Relaxed structures from a DFT study of an O vacancy in a stack of amorphous ZrO2 between TiN(001) electrodes

They can include metastable forms and reference structures, such as a clean host or a free molecule. Learned potentials proposed many of the starting structures, and made any amorphous part.

A periodic cell (N65O103Ti65Zr52, net moment 0.1 μB), relaxed in HSE06:
285
Lattice="10.79 0 0 0 10.79 0 -0.0182 1.309 27.4217" pbc="T T T"
N 3.275 1.706 0.048
Ti 9.561 2.991 0.049
N 5.759 0.04 0.116
Ti 7.793 0.423 0.12
Ti 1.289 1.278 0.11
Ti 5.251 2.045 0.086
N 0.79 3.35 0.083
Ti 2.772 3.801 0.057
Ti 7.007 4.599 0.056
Ti 0.355 5.405 0.091
N 2.434 5.823 0.124
Ti 4.53 6.266 0.06
N 6.585 6.65 0.09
Ti 8.624 7.008 0.085
Ti 2.067 7.933 0.131
Ti 6.106 8.749 0.129
Ti 10.415 9.55 0.098
N 1.606 9.996 0.149
Ti 3.691 10.429 0.061
Ti 9.058 4.988 2.042
Ti 9.915 0.83 2.063
N 5.346 2.103 2.144
Ti 7.4 2.487 2.1
N 9.493 2.921 2.114
N 2.849 3.761 2.131
Ti 4.915 4.2 2.125
N 6.997 4.582 2.108
N 0.359 5.418 2.143
N 4.513 6.256 2.148
N 8.663 7.075 2.122
Ti 10.755 7.532 2.138
Ti 4.085 8.314 2.115
Ti 8.254 9.171 2.112
N 7.837 0.439 2.153
N 1.199 1.279 2.163
Ti 3.281 1.71 2.177
Ti 0.796 3.329 2.2
Ti 2.453 5.813 2.198
Ti 6.58 6.656 2.186
N 2.021 7.913 2.182
N 6.173 8.745 2.168
N 10.33 9.574 2.154
Ti 1.586 10.015 2.225
N 3.683 10.41 2.169
Ti 5.779 10.823 2.194
Ti 7.872 0.467 4.21
Ti 1.164 1.282 4.25
N 7.417 2.51 4.216
N 4.93 4.179 4.236
Ti 7.03 4.568 4.219
N 9.073 5.008 4.235
Ti 0.319 5.413 4.239
N 6.591 6.665 4.241
Ti 8.654 7.045 4.214
N 8.258 9.153 4.244
N 9.912 0.851 4.26
N 3.271 1.694 4.279
Ti 5.363 2.082 4.276
Ti 9.476 2.942 4.255
N 0.776 3.356 4.272
Ti 2.858 3.789 4.285
N 2.436 5.841 4.253
Ti 4.529 6.301 4.26
N 10.734 7.494 4.255
Ti 2.063 7.904 4.255
N 4.104 8.327 4.269
Ti 6.151 8.766 4.265
Ti 10.329 9.566 4.27
N 1.608 9.983 4.282
Ti 3.68 10.358 4.306
N 5.77 10.816 4.268
Ti 7.415 2.532 6.315
Ti 0.798 3.35 6.35
N 7.008 4.582 6.32
Ti 2.414 5.843 6.321
Ti 6.623 6.665 6.296
N 8.667 7.08 6.345
Ti 10.709 7.522 6.343
Ti 1.611 9.991 6.349
N 7.846 0.439 6.374
N 1.19 1.272 6.355
Ti 3.251 1.681 6.4
N 5.35 2.1 6.368
N 9.496 2.934 6.36
N 2.848 3.777 6.359
Ti 4.921 4.16 6.363
Ti 9.076 5.043 6.395
N 0.358 5.422 6.355
N 4.52 6.262 6.361
N 2.03 7.919 6.4
Ti 4.135 8.347 6.415
N 6.178 8.748 6.371
Ti 8.247 9.11 6.352
N 10.329 9.57 6.38
N 3.691 10.398 6.37
Ti 5.775 10.838 6.352
Ti 9.936 0.832 6.467
Ti 7.862 0.442 8.442
Ti 1.09 1.271 8.408
N 3.266 1.654 8.445
Ti 5.469 2.058 8.397
N 7.414 2.493 8.431
Ti 9.41 2.94 8.429
Ti 2.858 3.89 8.366
Ti 7.01 4.579 8.394
Ti 0.329 5.495 8.416
Ti 4.519 6.367 8.428
N 6.604 6.683 8.371
Ti 8.613 7.063 8.432
Ti 6.207 8.756 8.441
Ti 10.358 9.495 8.435
Ti 3.691 10.27 8.396
N 0.806 3.391 8.494
N 4.922 4.19 8.504
N 9.062 5.021 8.54
N 2.438 5.847 8.45
N 10.747 7.487 8.464
Ti 2.062 7.879 8.526
N 8.263 9.125 8.473
N 1.601 10.002 8.485
N 5.794 10.816 8.508
N 9.883 0.834 8.627
N 4.137 8.325 8.566
O 2.97 3.579 10.407
O 6.929 4.532 10.391
Zr 3.129 1.486 10.55
O 9.583 2.987 10.471
O 4.59 6.324 10.51
O 8.621 6.964 10.47
O 1.079 1.578 10.578
O 5.18 2.082 10.564
O 2.255 8.007 10.578
O 6.239 8.84 10.604
O 10.13 9.499 10.619
O 3.969 10.381 10.641
O 7.896 10.978 10.692
Zr 4.947 4.371 10.756
Zr 9.939 0.864 10.897
Zr 0.888 3.817 10.877
Zr 8.824 4.994 10.928
Zr 4.249 8.232 11.326
Zr 5.943 11.048 11.301
Zr 8.202 8.687 11.389
Zr 0.821 8.631 11.849
O 1.924 4.926 12.237
O 10.349 4.312 12.512
O 0.646 10.498 12.6
O 3.143 1.542 12.66
O 10.14 7.648 12.673
O 9.595 1.597 12.783
O 5.205 4.234 12.8
O 7.875 4.729 12.815
O 5.489 9.765 12.82
O 4.749 7.154 13.015
O 7.519 7.429 12.967
O 2.73 8.828 12.989
O 6.121 1.362 13.106
O 8.444 9.848 13.211
Zr 6.34 5.922 13.703
Zr 8.954 3.284 13.752
Zr 2.377 10.782 13.81
Zr 4.566 2.538 13.864
Zr 1.204 4.743 13.988
Zr 9.013 7.778 14.436
Zr 9.796 11.018 14.358
Zr 6.493 10.438 14.481
O 2.959 3.744 14.601
O 1.84 6.524 14.699
Zr 3.618 7.644 14.694
O 1.004 0.848 14.942
O 8.097 1.366 14.925
O 4.037 11.487 14.903
O 10.638 3.351 14.981
O 10.479 9.2 14.983
O 4.897 5.985 15.166
O 7.914 3.901 15.342
O 10.092 6.112 15.338
O 7.489 6.557 15.43
O 5.127 8.908 15.499
O 7.755 9.11 15.514
O 2.489 9.457 15.539
O 5.316 3.101 15.678
Zr 3.903 4.591 16.261
O 6.12 11.243 16.447
O 10.025 11.357 16.519
Zr 7.172 2.347 16.614
Zr 0.284 2.326 16.744
Zr 8.707 5.207 16.749
O 3.16 6.84 16.738
Zr 0.673 9.918 16.729
Zr 4.011 10.466 16.707
Zr 1.023 6.465 16.755
Zr 6.693 8.115 17.002
O 10.682 8.013 17.259
O 9.194 3 17.452
O 1.734 0.897 17.567
O 6.966 4.313 17.661
O 10.503 5.306 17.857
O 8.151 6.828 17.927
O 5.117 9.22 18.031
O 4.021 3.978 18.138
O 5.429 6.697 18.127
O 2.477 9.272 18.084
O 4.242 0.996 18.208
O 7.735 9.306 18.3
O 7.492 1.542 18.554
Zr 2.814 2.475 18.712
O 0.64 2.952 18.72
O 1.849 6.463 18.742
Zr 3.651 7.591 18.656
O 10.696 9.88 18.735
Zr 9.35 8.311 18.933
Zr 6.121 10.879 19.02
Zr 6.292 5.255 19.291
Zr 9.192 2.474 19.583
Zr 1.654 10.238 19.707
Zr 0.712 5.155 19.754
O 7.858 4.002 20.176
O 9.953 6.542 20.337
O 5.305 1.448 20.431
O 2.305 3.799 20.416
O 2.407 1.219 20.476
O 3.902 6.769 20.521
O 10.578 1.073 20.566
O 3.57 9.629 20.565
O 6.405 9.809 20.629
O 5.25 4.241 20.715
O 7.199 6.502 20.688
O 9.17 9.04 20.897
O 10.278 3.837 20.968
O 1.26 8.78 20.987
O 8.097 1.598 21.201
O 1.532 6.098 21.551
Zr 6.392 2.704 21.674
Zr 3.508 4.971 21.663
Zr 8.662 5.285 21.661
Zr 1.094 2.415 21.784
Zr 4.067 11.333 21.833
Zr 6.976 8.374 21.874
Zr 3.166 8.139 22.048
Zr 9.356 10.895 21.98
Zr 10.585 7.751 22.06
O 5.275 7.989 22.549
O 2.704 1.671 22.888
O 8.385 7.077 22.88
O 5.439 1.571 22.954
O 1.86 3.969 23.04
O 7.57 4 22.961
O 10.434 1.699 23.102
O 10.455 9.611 23.109
O 7.797 10.074 23.104
O 10.265 5.697 23.158
O 3.587 9.826 23.179
O 4.494 4.16 23.255
O 3.418 6.357 23.257
O 1.416 7.839 23.423
Zr 1.461 5.794 23.894
Zr 3.278 2.804 24.568
Zr 9.051 6.399 24.815
Zr 4.729 5.714 24.887
Zr 0.228 8.894 24.963
Zr 7.251 3.618 25.081
Zr 7.97 10.347 25.132
O 8 1.69 25.21
Zr 10.23 2.14 25.153
O 6.932 5.726 25.189
Zr 4.048 9.721 25.176
O 9.317 4.145 25.296
O 1.338 2.603 25.41
O 2.846 4.956 25.368
O 0.277 6.72 25.435
O 4.46 7.619 25.449
O 8.835 8.425 25.367
O 10.168 10.853 25.437
O 5.228 3.527 25.465
O 6.078 10.029 25.474
O 3.706 11.776 25.454
O 2.071 9.327 25.553
N 7.374 3.795 27.331
N 9.038 6.305 27.272
N 9.931 2.159 27.355
N 4.877 5.515 27.351
N 10.749 8.812 27.397
N 4.075 9.653 27.414
N 8.203 10.445 27.405

A periodic cell (N65O103Ti65Zr52), relaxed in HSE06:
285
Lattice="10.79 0 0 0 10.79 0 -0.0182 1.309 27.4217" pbc="T T T"
N 10.774 7.512 -0.001
N 4.095 8.356 0.007
N 8.224 9.147 -0.001
N 5.763 0.052 0.118
Ti 7.803 0.439 0.122
Ti 1.295 1.278 0.108
N 3.286 1.709 0.061
Ti 5.261 2.051 0.067
Ti 9.573 2.994 0.051
N 0.8 3.351 0.09
Ti 2.777 3.793 0.053
Ti 7.024 4.612 0.052
Ti 0.369 5.413 0.077
N 2.445 5.826 0.136
Ti 4.534 6.289 0.096
N 6.596 6.662 0.104
Ti 8.641 7.026 0.09
Ti 2.066 7.935 0.118
Ti 6.108 8.758 0.135
Ti 10.422 9.554 0.093
Ti 3.695 10.437 0.069
N 1.612 9.997 0.155
Ti 9.925 0.846 2.077
N 5.353 2.112 2.135
Ti 7.408 2.494 2.108
N 9.501 2.93 2.116
N 2.86 3.767 2.131
Ti 4.927 4.207 2.115
N 7.009 4.591 2.111
Ti 9.07 4.992 2.074
N 0.369 5.424 2.146
N 8.673 7.081 2.126
Ti 4.093 8.32 2.134
Ti 8.26 9.183 2.127
N 7.844 0.449 2.155
N 1.209 1.285 2.168
Ti 3.29 1.719 2.185
Ti 0.809 3.337 2.203
Ti 2.458 5.817 2.202
N 4.521 6.265 2.161
Ti 6.592 6.666 2.192
Ti 10.766 7.53 2.163
N 2.029 7.919 2.182
N 6.18 8.755 2.174
N 10.338 9.58 2.15
Ti 1.593 10.019 2.229
N 3.691 10.418 2.173
Ti 5.784 10.836 2.196
Ti 7.881 0.475 4.213
N 7.426 2.519 4.22
N 4.939 4.185 4.238
Ti 7.035 4.574 4.222
N 9.083 5.016 4.243
N 6.6 6.673 4.247
Ti 8.661 7.055 4.214
N 9.921 0.858 4.264
Ti 1.173 1.287 4.26
N 3.28 1.701 4.28
Ti 5.371 2.093 4.28
Ti 9.488 2.947 4.251
N 0.785 3.361 4.274
Ti 2.868 3.793 4.287
Ti 0.332 5.419 4.25
N 2.446 5.848 4.257
Ti 4.539 6.302 4.262
N 10.742 7.5 4.261
Ti 2.073 7.913 4.259
N 4.112 8.335 4.277
Ti 6.157 8.774 4.269
N 8.268 9.16 4.25
Ti 10.341 9.576 4.276
N 1.617 9.99 4.286
Ti 3.687 10.369 4.311
N 5.778 10.824 4.272
Ti 7.421 2.535 6.318
N 7.015 4.589 6.326
Ti 2.425 5.85 6.325
Ti 6.632 6.673 6.303
Ti 10.717 7.521 6.336
Ti 8.257 9.125 6.349
N 7.854 0.445 6.378
N 1.201 1.28 6.359
Ti 3.265 1.692 6.399
N 5.36 2.107 6.371
N 9.504 2.942 6.368
Ti 0.806 3.359 6.351
N 2.858 3.785 6.363
Ti 4.931 4.169 6.369
Ti 9.085 5.038 6.385
N 0.367 5.428 6.364
N 4.529 6.268 6.363
N 8.676 7.083 6.357
N 2.039 7.926 6.405
Ti 4.143 8.352 6.414
N 6.188 8.755 6.377
N 10.339 9.577 6.389
Ti 1.62 9.996 6.356
N 3.701 10.406 6.375
Ti 5.787 10.845 6.358
Ti 9.94 0.849 6.465
Ti 1.096 1.292 8.407
N 3.274 1.662 8.445
Ti 5.475 2.067 8.401
N 7.424 2.5 8.432
Ti 9.427 2.942 8.446
Ti 2.861 3.894 8.372
Ti 7.021 4.586 8.402
Ti 0.337 5.495 8.424
Ti 4.527 6.37 8.433
N 6.614 6.689 8.373
Ti 8.621 7.075 8.447
Ti 6.218 8.765 8.449
Ti 10.37 9.499 8.441
Ti 3.696 10.28 8.4
Ti 7.879 0.45 8.451
N 0.812 3.398 8.491
N 4.93 4.197 8.503
N 9.072 5.03 8.537
N 2.445 5.853 8.452
N 10.753 7.495 8.46
Ti 2.067 7.884 8.533
N 8.273 9.125 8.469
N 1.61 10.01 8.486
N 5.806 10.826 8.507
N 9.897 0.839 8.631
N 4.144 8.334 8.568
O 2.978 3.595 10.405
O 6.933 4.538 10.393
O 9.588 2.995 10.475
O 4.592 6.33 10.495
O 8.614 6.961 10.467
Zr 3.139 1.502 10.561
O 1.09 1.599 10.581
O 5.189 2.097 10.556
O 2.243 8.013 10.569
O 6.253 8.842 10.595
O 10.143 9.497 10.609
O 3.984 10.397 10.62
O 7.913 10.982 10.688
Zr 4.947 4.381 10.771
Zr 9.964 0.858 10.921
Zr 0.905 3.841 10.944
Zr 8.826 4.992 10.957
Zr 4.256 8.257 11.305
Zr 5.958 11.064 11.303
Zr 8.217 8.686 11.405
Zr 0.828 8.633 11.864
O 1.928 4.86 12.317
O 10.31 4.328 12.527
O 3.154 1.539 12.645
O 10.099 7.677 12.647
O 0.622 10.52 12.574
O 9.58 1.595 12.779
O 5.195 4.252 12.799
O 7.848 4.731 12.832
O 5.495 9.772 12.803
O 2.738 8.886 12.944
O 4.743 7.174 12.976
O 7.517 7.443 12.983
O 6.127 1.364 13.101
O 8.425 9.863 13.218
Zr 6.321 5.939 13.696
Zr 8.931 3.273 13.752
Zr 2.361 10.815 13.801
Zr 4.573 2.553 13.898
Zr 1.147 4.762 14.105
Zr 9.027 7.763 14.448
Zr 9.794 11.021 14.363
Zr 6.525 10.427 14.463
O 2.938 3.702 14.619
O 1.811 6.641 14.603
Zr 3.584 7.66 14.644
O 3.985 0.73 14.913
O 0.979 0.868 14.928
O 8.093 1.347 14.928
O 10.497 9.196 14.946
O 10.602 3.291 14.978
O 4.883 6.007 15.126
O 10.118 6.066 15.293
O 7.958 3.865 15.386
O 7.511 6.54 15.443
O 5.13 8.913 15.481
O 7.772 9.091 15.532
O 2.475 9.456 15.508
O 5.365 3.099 15.654
Zr 3.776 4.687 16.214
O 6.102 11.23 16.393
O 10.02 11.313 16.529
Zr 7.127 2.337 16.6
Zr 0.275 2.299 16.737
Zr 1.04 6.465 16.724
O 3.146 6.845 16.688
Zr 0.645 9.876 16.731
Zr 4.014 10.42 16.654
Zr 8.714 5.203 16.762
Zr 6.682 8.109 16.998
O 10.561 8.012 17.218
O 1.774 0.918 17.516
O 9.26 2.907 17.56
O 7.026 4.279 17.691
O 10.465 5.346 17.874
O 3.835 3.831 17.983
O 8.074 6.775 17.982
O 2.447 9.221 18.043
O 5.114 9.177 18.027
O 5.388 6.646 18.058
O 4.248 11.649 18.221
O 7.689 9.267 18.363
O 0.994 3.138 18.487
O 7.37 1.534 18.57
Zr 3.656 7.573 18.647
O 1.873 6.426 18.708
Zr 2.88 2.341 18.823
O 10.697 9.834 18.76
Zr 9.332 8.261 18.959
Zr 6.048 10.856 19.065
Zr 6.39 5.346 19.268
Zr 8.98 2.435 19.676
Zr 0.738 5.095 19.707
Zr 1.659 10.104 19.719
O 7.816 4.033 20.248
O 9.967 6.522 20.346
O 5.093 1.574 20.417
O 2.299 1.097 20.51
O 10.428 1.148 20.536
O 2.317 3.678 20.48
O 3.931 6.755 20.491
O 3.571 9.526 20.529
O 5.233 4.318 20.562
O 7.242 6.579 20.679
O 6.271 9.906 20.748
O 10.29 3.814 20.891
O 9.116 9.055 20.91
O 1.267 8.692 21
O 7.938 1.588 21.258
O 1.62 6.009 21.536
Zr 3.521 4.921 21.596
Zr 8.696 5.31 21.657
Zr 1.07 2.379 21.812
Zr 6.177 2.783 21.765
Zr 4.057 11.247 21.834
Zr 6.965 8.389 21.891
Zr 3.168 8.044 22.037
Zr 9.295 10.909 21.979
Zr 10.537 7.757 22.128
O 5.288 7.934 22.568
O 5.449 1.371 22.942
O 2.666 1.574 22.903
O 8.364 7.061 22.887
O 4.523 3.812 22.978
O 7.514 4.012 22.986
O 10.376 1.712 23.109
O 1.826 3.89 23.092
O 10.284 5.668 23.135
O 10.499 9.673 23.068
O 7.801 10.038 23.14
O 3.57 9.741 23.176
O 3.503 6.221 23.261
O 1.473 7.79 23.402
Zr 1.492 5.758 23.883
Zr 3.278 2.766 24.514
Zr 9.132 6.465 24.765
Zr 0.203 8.872 24.907
Zr 4.766 5.783 24.997
Zr 10.233 2.145 25.149
Zr 7.287 3.666 25.063
Zr 7.966 10.367 25.15
O 7.992 1.71 25.242
O 6.92 5.756 25.227
Zr 4.028 9.738 25.155
O 9.345 4.138 25.313
O 1.344 2.575 25.433
O 5.242 3.552 25.408
O 2.878 4.923 25.356
O 8.843 8.459 25.408
O 0.341 6.697 25.459
O 4.467 7.65 25.475
O 6.072 10.03 25.499
O 10.16 10.867 25.454
O 3.704 11.773 25.462
O 2.085 9.299 25.566
N 7.382 3.809 27.346
N 4.884 5.53 27.336
N 9.058 6.318 27.303
N 9.938 2.161 27.368

A periodic cell (N65O104Ti65Zr52), relaxed in HSE06:
286
Lattice="10.79 0 0 0 10.79 0 -0.0182 1.309 27.4217" pbc="T T T"
N 4.094 8.358 0.01
N 8.223 9.146 -0.002
N 5.763 0.051 0.115
Ti 7.801 0.442 0.12
Ti 1.296 1.273 0.107
N 3.284 1.708 0.063
Ti 5.262 2.046 0.068
Ti 9.572 2.997 0.05
N 0.798 3.35 0.088
Ti 2.772 3.794 0.052
Ti 7.021 4.609 0.05
Ti 0.372 5.415 0.075
N 2.444 5.826 0.134
Ti 4.531 6.293 0.099
N 6.595 6.661 0.105
Ti 8.643 7.024 0.091
Ti 2.061 7.936 0.119
Ti 6.111 8.766 0.134
Ti 10.414 9.551 0.094
Ti 3.697 10.437 0.064
N 1.61 9.997 0.154
Ti 9.927 0.841 2.079
N 5.352 2.11 2.132
Ti 7.411 2.491 2.105
N 9.5 2.929 2.114
N 2.859 3.766 2.13
Ti 4.931 4.211 2.105
N 7.009 4.589 2.111
Ti 9.063 4.993 2.076
N 0.367 5.423 2.145
N 8.672 7.082 2.125
Ti 4.091 8.313 2.136
Ti 8.259 9.182 2.127
N 7.843 0.446 2.154
N 1.208 1.284 2.166
Ti 3.284 1.72 2.185
Ti 0.804 3.331 2.199
Ti 2.46 5.814 2.201
N 4.519 6.264 2.162
Ti 6.587 6.665 2.188
Ti 10.767 7.532 2.16
N 2.028 7.917 2.181
N 6.178 8.754 2.171
N 10.337 9.578 2.151
Ti 1.593 10.023 2.226
N 3.69 10.416 2.171
Ti 5.78 10.833 2.196
Ti 7.876 0.476 4.215
N 7.425 2.517 4.217
Ti 9.486 2.948 4.245
N 4.938 4.182 4.235
Ti 7.029 4.567 4.226
N 9.082 5.013 4.241
Ti 0.336 5.418 4.249
N 6.599 6.67 4.244
Ti 8.664 7.05 4.211
N 8.266 9.157 4.248
N 9.92 0.856 4.261
Ti 1.173 1.284 4.256
N 3.277 1.697 4.277
Ti 5.369 2.088 4.273
N 0.784 3.358 4.273
Ti 2.868 3.793 4.285
N 2.444 5.846 4.255
Ti 4.534 6.297 4.26
N 10.741 7.497 4.26
Ti 2.066 7.908 4.254
N 4.111 8.333 4.274
Ti 6.16 8.776 4.263
Ti 10.337 9.57 4.273
N 1.615 9.986 4.284
Ti 3.688 10.366 4.313
N 5.777 10.821 4.27
Ti 7.422 2.533 6.313
N 7.014 4.586 6.32
Ti 2.426 5.845 6.322
Ti 6.63 6.669 6.301
Ti 10.716 7.52 6.336
Ti 8.256 9.12 6.343
N 7.852 0.441 6.374
N 1.2 1.275 6.355
Ti 3.261 1.688 6.393
N 5.359 2.103 6.367
N 9.503 2.938 6.365
Ti 0.804 3.354 6.353
N 2.857 3.78 6.359
Ti 4.929 4.166 6.369
Ti 9.084 5.037 6.379
N 0.366 5.424 6.36
N 4.528 6.263 6.361
N 8.675 7.08 6.354
N 2.037 7.921 6.403
Ti 4.139 8.346 6.407
N 6.185 8.751 6.375
N 10.338 9.574 6.384
Ti 1.621 9.993 6.354
N 3.7 10.401 6.371
Ti 5.782 10.838 6.354
Ti 9.941 0.842 6.458
Ti 7.876 0.446 8.441
Ti 1.092 1.283 8.401
N 3.273 1.657 8.435
Ti 5.475 2.06 8.398
N 7.423 2.494 8.428
Ti 9.421 2.935 8.443
Ti 2.867 3.891 8.368
Ti 7.018 4.577 8.393
Ti 0.337 5.495 8.416
Ti 4.524 6.369 8.429
N 6.613 6.687 8.372
Ti 8.619 7.076 8.444
Ti 6.22 8.759 8.45
Ti 10.369 9.492 8.437
Ti 3.696 10.27 8.394
N 0.811 3.393 8.488
N 4.931 4.194 8.5
N 9.069 5.027 8.528
N 2.444 5.848 8.452
N 10.753 7.49 8.461
Ti 2.064 7.879 8.537
N 8.27 9.119 8.458
N 1.608 10.006 8.484
N 5.805 10.818 8.508
N 9.895 0.833 8.625
N 4.144 8.328 8.555
O 2.978 3.583 10.403
O 6.936 4.525 10.383
Zr 3.138 1.488 10.544
O 5.189 2.084 10.548
O 9.586 2.987 10.462
O 4.595 6.331 10.503
O 8.614 6.965 10.47
O 1.087 1.588 10.57
O 2.25 8.009 10.57
O 6.25 8.832 10.595
O 10.137 9.485 10.606
O 3.977 10.379 10.61
O 7.916 10.96 10.684
Zr 4.952 4.379 10.76
Zr 9.963 0.841 10.922
Zr 0.888 3.823 10.898
Zr 8.823 4.996 10.944
Zr 4.257 8.245 11.33
Zr 5.958 11.043 11.28
Zr 8.216 8.683 11.428
Zr 0.822 8.623 11.86
O 1.899 4.889 12.262
O 10.309 4.316 12.503
O 3.186 1.51 12.62
O 0.633 10.509 12.554
O 10.086 7.694 12.668
O 9.557 1.586 12.76
O 5.231 4.239 12.782
O 7.854 4.771 12.818
O 5.484 9.766 12.793
O 4.737 7.164 13.011
O 7.499 7.453 13
O 2.719 8.846 12.967
O 6.175 1.349 13.075
O 8.425 9.864 13.243
Zr 8.88 3.266 13.731
Zr 6.313 5.936 13.723
Zr 4.601 2.521 13.835
Zr 2.373 10.804 13.792
Zr 1.15 4.721 14.03
Zr 9.815 11.061 14.377
O 2.994 3.672 14.458
Zr 8.999 7.791 14.467
Zr 6.518 10.425 14.458
O 1.795 6.559 14.608
Zr 3.562 7.648 14.68
O 1.006 0.919 14.858
O 8.093 1.365 14.934
O 10.536 3.29 14.908
O 4.039 11.486 14.87
O 10.481 9.228 14.984
O 4.828 5.959 15.146
O 10.055 6.105 15.339
O 7.891 3.892 15.354
O 7.455 6.564 15.458
O 5.117 8.901 15.489
O 2.469 9.478 15.518
O 7.757 9.108 15.554
O 5.3 3.106 15.653
Zr 3.756 4.566 16.156
O 1.613 4.468 16.297
O 6.108 11.247 16.393
O 10.085 11.39 16.515
Zr 7.132 2.347 16.602
Zr 0.323 2.416 16.717
Zr 0.997 6.402 16.744
O 3.102 6.894 16.699
Zr 0.654 9.901 16.747
Zr 4.015 10.452 16.66
Zr 8.675 5.209 16.771
Zr 6.66 8.123 17.015
O 10.623 8.015 17.262
O 1.838 1.019 17.44
O 9.249 2.968 17.506
O 6.98 4.289 17.68
O 10.389 5.382 17.945
O 3.835 3.831 17.985
O 8.054 6.793 17.988
O 5.106 9.209 18.03
O 5.37 6.681 18.081
O 2.435 9.287 18.068
O 4.276 0.889 18.224
O 7.693 9.281 18.376
O 7.407 1.548 18.557
O 0.927 3.119 18.568
Zr 3.621 7.589 18.648
O 1.855 6.424 18.735
Zr 2.879 2.344 18.831
O 10.682 9.88 18.753
Zr 9.338 8.266 18.961
Zr 6.068 10.874 19.059
Zr 6.374 5.363 19.269
Zr 9.021 2.459 19.66
Zr 0.72 5.104 19.741
Zr 1.626 10.108 19.762
O 7.832 4.05 20.22
O 5.105 1.585 20.415
O 9.956 6.533 20.378
O 2.318 1.095 20.512
O 10.458 1.141 20.549
O 2.32 3.679 20.495
O 3.917 6.757 20.493
O 3.55 9.515 20.541
O 5.239 4.325 20.566
O 7.23 6.586 20.686
O 6.246 9.925 20.754
O 10.278 3.818 20.927
O 9.112 9.065 20.906
O 1.246 8.674 21.004
O 7.963 1.605 21.231
Zr 3.526 4.92 21.599
O 1.617 6 21.558
Zr 8.685 5.311 21.661
Zr 1.084 2.375 21.82
Zr 6.182 2.781 21.761
Zr 4.078 11.236 21.826
Zr 6.959 8.396 21.885
Zr 3.166 8.038 22.045
Zr 9.296 10.922 21.979
Zr 10.519 7.761 22.148
O 5.285 7.939 22.565
O 5.473 1.357 22.933
O 2.679 1.566 22.903
O 8.358 7.073 22.891
O 4.519 3.787 22.966
O 7.513 4.012 22.984
O 10.376 1.71 23.114
O 1.822 3.882 23.107
O 10.276 5.674 23.143
O 10.492 9.677 23.074
O 7.798 10.048 23.135
O 3.571 9.741 23.178
O 3.508 6.215 23.268
O 1.469 7.791 23.409
Zr 1.491 5.757 23.884
Zr 3.278 2.766 24.513
Zr 9.128 6.468 24.77
Zr 0.201 8.874 24.914
Zr 4.765 5.786 25.021
Zr 10.232 2.146 25.148
Zr 7.285 3.666 25.064
Zr 7.965 10.368 25.145
O 7.991 1.711 25.243
O 6.921 5.756 25.227
Zr 4.028 9.737 25.152
O 9.343 4.137 25.315
O 1.343 2.568 25.437
O 5.242 3.548 25.404
O 2.874 4.92 25.36
O 8.839 8.462 25.411
O 0.338 6.698 25.463
O 4.465 7.659 25.474
O 6.072 10.032 25.503
O 10.156 10.868 25.457
O 3.705 11.774 25.465
O 2.086 9.302 25.569
N 7.379 3.811 27.344
N 4.883 5.532 27.331
N 9.056 6.318 27.306
N 9.936 2.161 27.371
N 10.754 8.821 27.418
